Relaxed crystal structures

HfPt5Si (P4/mmm), relaxed in r2SCAN:
{"group": "P4/mmm", "cell": {"a": 3.998, "c": 6.92}, "sites": [["Pt", "1a", 0, 0, 0], ["Pt", "4i", 0, 0.5, 0.2896], ["Hf", "1c", 0.5, 0.5, 0], ["Si", "1b", 0, 0, 0.5]]}

HfPt5Al (P4/mmm), relaxed in r2SCAN:
{"group": "P4/mmm", "cell": {"a": 3.996, "c": 7.073}, "sites": [["Pt", "1a", 0, 0, 0], ["Pt", "4i", 0, 0.5, 0.2836], ["Hf", "1c", 0.5, 0.5, 0], ["Al", "1b", 0, 0, 0.5]]}

HfPt5Be (P4/mmm), relaxed in r2SCAN:
{"group": "P4/mmm", "cell": {"a": 3.928, "c": 6.827}, "sites": [["Pt", "1a", 0, 0, 0], ["Pt", "4i", 0, 0.5, 0.2979], ["Hf", "1c", 0.5, 0.5, 0], ["Be", "1b", 0, 0, 0.5]]}

TaPt5Al (P4/mmm), relaxed in r2SCAN:
{"group": "P4/mmm", "cell": {"a": 4.001, "c": 6.918}, "sites": [["Pt", "1a", 0, 0, 0], ["Pt", "4i", 0, 0.5, 0.2782], ["Ta", "1c", 0.5, 0.5, 0], ["Al", "1b", 0, 0, 0.5]]}

HfPt5Zn (P4/mmm), relaxed in r2SCAN:
{"group": "P4/mmm", "cell": {"a": 3.988, "c": 7.134}, "sites": [["Pt", "1a", 0, 0, 0], ["Pt", "4i", 0, 0.5, 0.2775], ["Hf", "1c", 0.5, 0.5, 0], ["Zn", "1b", 0, 0, 0.5]]}

ZrPt5Al (P4/mmm), relaxed in r2SCAN:
{"group": "P4/mmm", "cell": {"a": 4.004, "c": 7.091}, "sites": [["Pt", "1a", 0, 0, 0], ["Pt", "4i", 0, 0.5, 0.2848], ["Zr", "1c", 0.5, 0.5, 0], ["Al", "1b", 0, 0, 0.5]]}

TiPt5Al (P4/mmm), relaxed in r2SCAN:
{"group": "P4/mmm", "cell": {"a": 3.937, "c": 7.022}, "sites": [["Pt", "1a", 0, 0, 0], ["Pt", "4i", 0, 0.5, 0.2766], ["Ti", "1c", 0.5, 0.5, 0], ["Al", "1b", 0, 0, 0.5]]}

ZrPt5Al (P4/mmm), relaxed in PBEsol:
{"group": "P4/mmm", "cell": {"a": 3.982, "c": 7.061}, "sites": [["Pt", "1a", 0, 0, 0], ["Pt", "4i", 0, 0.5, 0.2835], ["Zr", "1c", 0.5, 0.5, 0], ["Al", "1b", 0, 0, 0.5]]}

ScPt5Si (P4/mmm), relaxed in PBEsol:
{"group": "P4/mmm", "cell": {"a": 3.932, "c": 6.974}, "sites": [["Pt", "1a", 0, 0, 0], ["Pt", "4i", 0, 0.5, 0.2909], ["Sc", "1c", 0.5, 0.5, 0], ["Si", "1b", 0, 0, 0.5]]}

ZrPt5Al (Cmmm), relaxed in r2SCAN:
{"group": "Cmmm", "cell": {"a": 3.994, "b": 27.905, "c": 3.92}, "sites": [["Pt", "2b", 0.5, 0, 0], ["Pt", "2d", 0, 0, 0.5], ["Zr", "4i", 0, 0.0739, 0], ["Pt", "4j", 0, 0.4272, 0.5], ["Pt", "4i", 0, 0.3552, 0], ["Pt", "4j", 0, 0.1477, 0.5], ["Al", "4i", 0, 0.2128, 0], ["Pt", "4j", 0, 0.2831, 0.5]]}

ZrPt5Al (C2/m), relaxed in r2SCAN:
{"group": "C2/m", "cell": {"a": 27.926, "b": 3.955, "c": 3.979, "beta": 91.74}, "sites": [["Pt", "2b", 0, 0.5, 0], ["Pt", "2c", 0, 0, 0.5], ["Zr", "4i", 0.0737, 0, 0.0175], ["Pt", "4i", 0.4273, 0, 0.4837], ["Pt", "4i", 0.3551, 0, 0.9597], ["Pt", "4i", 0.1468, 0, 0.535], ["Al", "4i", 0.2108, 0, 0.0305], ["Pt", "4i", 0.2825, 0, 0.416]]}

ZrPt5Al (C2/m), relaxed in PBEsol:
{"group": "C2/m", "cell": {"a": 27.794, "b": 3.935, "c": 3.951, "beta": 91.62}, "sites": [["Pt", "2b", 0, 0.5, 0], ["Pt", "2c", 0, 0, 0.5], ["Zr", "4i", 0.0735, 0, 0.016], ["Pt", "4i", 0.4274, 0, 0.485], ["Pt", "4i", 0.3554, 0, 0.9642], ["Pt", "4i", 0.1464, 0, 0.5314], ["Al", "4i", 0.2111, 0, 0.0297], ["Pt", "4i", 0.2831, 0, 0.426]]}
